Relaxed structures: I4/mmm Ba3In2O6(001) on P-3m1 BaMg2P2(10-11)

4 cells of Ba3In2O6(001) on 2 of BaMg2P2(10-11), with [010] along [1-210]; the film is strained by +3.8% and +0.9% in the plane and −1.6% along its normal. The learned potential PET-MAD placed the film on the substrate, for up to three pairs of terminations. DFT then relaxed up to 6 Å on each side of the interface, with the rest of the substrate held and the rest of the film rigid, and the same atoms of each slab alone.

The interface (50 Ba, 24 In, 28 Mg, 72 O and 28 P atoms), relaxed in r2SCAN+rVV10:
202
Lattice="4.35 0 0 0 16.9263 0 0 0 67.2" pbc="T T F"
Mg 0.001 3.185 6.988
Mg 2.176 11.648 6.988
P 2.177 4.409 7.382
P 0.002 12.872 7.382
Ba 0.003 6.896 7.491
Ba 2.178 15.359 7.491
P 0 0.82 7.832
P 2.175 9.283 7.832
Mg 2.177 1.991 8.655
Mg 0.001 10.454 8.655
Mg 2.175 4.851 9.969
Mg 0 13.314 9.969
P 4.349 6.1 10.723
P 2.175 14.563 10.723
Ba 0 0.071 10.975
Ba 2.175 8.535 10.975
P 2.174 2.526 11.188
P 4.349 10.989 11.188
Mg 0 3.758 11.933
Mg 2.175 12.221 11.933
Mg 0 6.539 13.355
Mg 2.175 15.002 13.355
P 2.175 7.778 14.142
P 0 16.241 14.142
Ba 2.175 1.755 14.33
Ba 0 10.219 14.33
P 0 4.196 14.519
P 2.175 12.66 14.519
Mg 2.175 5.435 15.306
Mg 0 13.898 15.306
Mg 2.175 8.216 16.728
Mg 0 16.679 16.728
P 2.175 0.991 17.515
P 0 9.455 17.515
Ba 0 3.432 17.704
Ba 2.175 11.896 17.704
P 2.175 5.873 17.893
P 0 14.336 17.893
Mg 0 7.112 18.68
Mg 2.175 15.575 18.68
Mg 2.175 1.43 20.102
Mg 0 9.893 20.102
P 0 2.668 20.888
P 2.175 11.131 20.888
Ba 2.175 5.109 21.077
Ba 0 13.572 21.077
P 0 7.55 21.266
P 2.175 16.013 21.266
Mg 0 0.326 22.053
Mg 2.175 8.789 22.053
Mg 0 3.107 23.475
Mg 2.175 11.57 23.475
P 2.181 4.348 24.225
P 4.343 12.811 24.225
Ba 4.339 6.807 24.476
Ba 2.185 15.27 24.476
P 0.059 0.761 24.648
P 2.114 9.224 24.648
Mg 2.252 1.989 25.418
Mg 4.271 10.453 25.419
Mg 2.297 4.806 26.777
Mg 4.224 13.269 26.777
P 0.024 6.007 27.645
P 2.147 14.47 27.645
Ba 0.276 0.008 28.02
P 2.49 2.464 27.951
Ba 1.894 8.47 28.021
P 4.03 10.927 27.953
Mg 0.383 3.701 28.721
Mg 1.786 12.165 28.722
O 1.418 8.287 30.583
O 0.747 16.753 30.582
O 0.62 3.851 30.652
O 1.546 12.321 30.652
Ba 3.294 6.07 30.929
Ba 3.236 14.529 30.928
Ba 3.032 1.829 31.086
Ba 3.484 10.293 31.088
In 1.2 8.177 32.643
In 0.969 16.641 32.642
In 0.954 3.937 32.695
In 1.215 12.402 32.696
O 1.064 6.056 32.942
O 1.104 14.52 32.945
O 3.122 3.949 32.999
O 3.37 8.155 32.969
O 3.397 12.412 32.998
O 3.148 16.617 32.967
O 1.005 1.825 33.088
O 1.165 10.289 33.086
Ba 3.211 1.817 34.842
Ba 3.251 6.06 34.811
Ba 3.307 10.28 34.843
Ba 3.266 14.524 34.811
O 1.084 1.822 36.544
O 1.084 6.054 36.544
O 1.084 10.285 36.544
O 1.084 14.517 36.544
O 3.258 3.938 36.61
O 3.258 8.17 36.61
O 3.258 12.401 36.61
O 3.258 16.633 36.61
In 1.083 3.938 36.945
In 1.083 8.17 36.945
In 1.083 12.402 36.945
In 1.083 16.633 36.945
Ba 3.258 1.823 38.664
Ba 3.258 6.054 38.664
Ba 3.258 10.286 38.664
Ba 3.258 14.517 38.664
O 1.084 3.938 39.013
O 1.084 8.17 39.013
O 1.084 12.402 39.013
O 1.084 16.633 39.013
O 3.258 1.822 41.18
O 3.258 6.054 41.18
O 3.258 10.285 41.18
O 3.258 14.517 41.18
Ba 1.083 3.938 41.528
Ba 1.083 8.17 41.528
Ba 1.083 12.401 41.528
Ba 1.083 16.633 41.528
In 3.258 1.822 43.248
In 3.258 6.054 43.248
In 3.258 10.286 43.248
In 3.258 14.517 43.248
O 1.083 1.822 43.584
O 3.26 3.938 43.648
O 1.083 6.054 43.584
O 3.26 8.17 43.648
O 1.083 10.286 43.584
O 3.26 12.401 43.648
O 1.083 14.517 43.584
O 3.26 16.633 43.648
Ba 1.084 3.938 45.398
Ba 1.084 8.17 45.398
Ba 1.084 12.401 45.398
Ba 1.084 16.633 45.398
O 3.259 3.938 47.148
O 3.259 8.17 47.148
O 3.259 12.401 47.148
O 3.259 16.633 47.148
O 1.083 1.822 47.214
O 1.083 6.054 47.214
O 1.083 10.285 47.214
O 1.083 14.517 47.214
In 3.258 1.822 47.55
In 3.258 6.054 47.55
In 3.258 10.286 47.55
In 3.258 14.517 47.55
Ba 1.083 3.938 49.269
Ba 1.083 8.17 49.269
Ba 1.083 12.402 49.269
Ba 1.083 16.633 49.269
O 3.259 1.823 49.617
O 3.259 6.054 49.617
O 3.259 10.286 49.617
O 3.259 14.517 49.617
O 1.083 3.938 51.784
O 1.083 8.17 51.784
O 1.083 12.401 51.784
O 1.083 16.633 51.784
Ba 3.258 1.822 52.133
Ba 3.258 6.054 52.133
Ba 3.258 10.285 52.133
Ba 3.258 14.517 52.133
In 1.083 3.938 53.852
In 1.083 8.17 53.852
In 1.083 12.401 53.852
In 1.083 16.633 53.852
O 3.259 3.938 54.188
O 3.259 8.17 54.188
O 3.259 12.401 54.188
O 3.259 16.633 54.188
O 1.085 1.822 54.253
O 1.085 6.054 54.253
O 1.085 10.285 54.253
O 1.085 14.517 54.253
Ba 3.257 1.821 56.008
Ba 3.257 6.053 56.008
Ba 3.257 10.284 56.008
Ba 3.257 14.516 56.008
O 1.083 1.823 57.748
O 1.083 6.055 57.748
O 1.083 10.287 57.748
O 1.083 14.518 57.748
O 3.257 3.938 57.843
O 3.257 8.169 57.843
O 3.257 12.401 57.843
O 3.257 16.633 57.843
In 1.083 3.94 58.172
In 1.083 8.172 58.172
In 1.083 12.403 58.172
In 1.083 16.635 58.172
Ba 3.26 1.82 59.875
Ba 3.26 6.051 59.875
Ba 3.26 10.283 59.875
Ba 3.26 14.514 59.875
O 1.076 3.945 60.217
O 1.076 8.177 60.217
O 1.076 12.409 60.217
O 1.076 16.64 60.217

The strained slab of I4/mmm Ba3In2O6(001) alone (36 Ba, 24 In and 72 O atoms), relaxed in r2SCAN+rVV10:
132
Lattice="4.35 0 0 0 16.9263 0 0 0 43.2" pbc="T T F"
O 0.837 3.939 6.804
O 0.836 8.172 6.803
O 0.838 12.404 6.804
O 0.838 16.635 6.804
Ba 3.472 1.822 7.127
Ba 3.473 6.055 7.127
Ba 3.473 10.287 7.126
Ba 3.471 14.518 7.128
In 1.126 3.939 8.831
In 1.127 8.171 8.831
In 1.127 12.403 8.831
In 1.126 16.634 8.832
O 1.074 1.823 9.232
O 3.26 3.939 9.181
O 1.074 6.055 9.23
O 3.26 8.171 9.18
O 1.074 10.287 9.231
O 3.261 12.403 9.18
O 1.075 14.519 9.232
O 3.26 16.634 9.179
Ba 3.26 1.824 10.996
Ba 3.26 6.056 10.995
Ba 3.26 10.287 10.995
Ba 3.26 14.519 10.996
O 1.082 1.824 12.742
O 1.082 6.056 12.742
O 1.082 10.287 12.742
O 1.082 14.519 12.742
O 3.257 3.94 12.808
O 3.257 8.171 12.808
O 3.257 12.403 12.808
O 3.257 16.635 12.808
In 1.081 3.94 13.143
In 1.081 8.172 13.143
In 1.081 12.403 13.143
In 1.081 16.635 13.143
Ba 3.256 1.824 14.862
Ba 3.256 6.056 14.862
Ba 3.256 10.287 14.862
Ba 3.256 14.519 14.862
O 1.082 3.94 15.211
O 1.082 8.172 15.211
O 1.082 12.403 15.211
O 1.082 16.635 15.211
O 3.256 1.824 17.378
O 3.256 6.056 17.378
O 3.256 10.287 17.378
O 3.256 14.519 17.378
Ba 1.081 3.94 17.726
Ba 1.081 8.171 17.726
Ba 1.081 12.403 17.726
Ba 1.081 16.634 17.726
In 3.257 1.824 19.446
In 3.257 6.056 19.446
In 3.257 10.287 19.446
In 3.257 14.519 19.446
O 1.082 1.824 19.782
O 3.258 3.94 19.846
O 1.082 6.056 19.782
O 3.258 8.171 19.846
O 1.082 10.287 19.782
O 3.258 12.403 19.846
O 1.082 14.519 19.782
O 3.258 16.635 19.846
Ba 1.082 3.94 21.596
Ba 1.082 8.171 21.596
Ba 1.082 12.403 21.596
Ba 1.082 16.634 21.596
O 3.257 3.94 23.346
O 3.257 8.171 23.346
O 3.257 12.403 23.346
O 3.257 16.635 23.346
O 1.081 1.824 23.412
O 1.081 6.056 23.412
O 1.081 10.287 23.412
O 1.081 14.519 23.412
In 3.256 1.824 23.748
In 3.256 6.056 23.748
In 3.256 10.287 23.748
In 3.256 14.519 23.748
Ba 1.081 3.94 25.467
Ba 1.081 8.172 25.467
Ba 1.081 12.403 25.467
Ba 1.081 16.635 25.467
O 3.257 1.824 25.815
O 3.257 6.056 25.815
O 3.257 10.287 25.815
O 3.257 14.519 25.815
O 1.081 3.94 27.983
O 1.081 8.171 27.983
O 1.081 12.403 27.983
O 1.081 16.635 27.983
Ba 3.256 1.824 28.331
Ba 3.256 6.056 28.331
Ba 3.256 10.287 28.331
Ba 3.256 14.519 28.331
In 1.081 3.94 30.05
In 1.081 8.171 30.05
In 1.081 12.403 30.05
In 1.081 16.635 30.05
O 3.257 3.94 30.386
O 3.257 8.171 30.386
O 3.257 12.403 30.386
O 3.257 16.635 30.386
O 1.083 1.824 30.451
O 1.083 6.056 30.451
O 1.083 10.287 30.451
O 1.083 14.519 30.451
Ba 3.256 1.823 32.206
Ba 3.256 6.054 32.206
Ba 3.256 10.286 32.206
Ba 3.256 14.518 32.206
O 1.082 1.825 33.946
O 1.082 6.057 33.946
O 1.082 10.288 33.946
O 1.082 14.52 33.946
O 3.255 3.94 34.041
O 3.255 8.171 34.041
O 3.255 12.403 34.041
O 3.255 16.634 34.041
In 1.081 3.942 34.37
In 1.081 8.173 34.37
In 1.081 12.405 34.37
In 1.081 16.637 34.37
Ba 3.258 1.821 36.073
Ba 3.258 6.053 36.073
Ba 3.258 10.284 36.073
Ba 3.258 14.516 36.073
O 1.074 3.947 36.415
O 1.074 8.179 36.415
O 1.074 12.41 36.415
O 1.074 16.642 36.415
